Relaxed surfaces of TlGaF6 (R-3)

Miller indices refer to the conventional cell with roughly a = 5.1 Å, c = 14.2 Å. A slab's termination, or an adsorbate's site, needn't be the most stable one. Unless it was free, the lattice is the bulk crystal's, which may come from another functional.

A (01-12) slab (30 F, 5 Ga and 5 Tl atoms), relaxed in r2SCAN+rVV10 with the first 14 atoms held:
40
Lattice="5.0108 0 0 0 5.5312 0 0 0 32.5848" pbc="T T F"
F 1.762 2.12 13.166
F 0.969 4.677 13.192
F 3.298 4.004 14.289
F 4.218 1.242 14.597
F 1.536 0.568 15.695
F 0.743 3.126 15.72
Ga 0 1.488 16.292
Tl 2.505 4.254 16.292
F 3.475 2.408 16.89
F 4.267 5.381 16.865
F 0.793 1.734 17.988
F 1.713 4.503 18.296
F 3.249 0.856 19.418
F 4.042 3.83 19.393
F 4.194 0.241 7.241
F 0.903 2.119 8.232
F 1.601 5.045 8.281
Ga 0.018 0.481 8.773
Tl 2.525 3.286 8.981
F 3.542 1.505 9.49
F 4.305 4.347 9.481
F 0.768 0.739 10.51
F 1.666 3.513 10.952
F 4.033 2.831 11.993
F 3.254 5.394 12.012
Tl 0.015 0.99 12.561
Ga 2.508 3.76 12.61
Tl 4.996 1.986 20.024
Ga 2.502 4.748 19.975
F 0.978 0.144 20.592
F 1.757 3.113 20.573
F 3.345 4.994 21.632
F 4.243 2.237 22.074
F 1.468 1.471 23.095
F 0.706 4.16 23.103
Tl 2.485 5.221 23.604
Ga 4.993 2.495 23.811
F 3.41 3.463 24.304
F 4.108 0.857 24.353
F 0.816 2.735 25.344
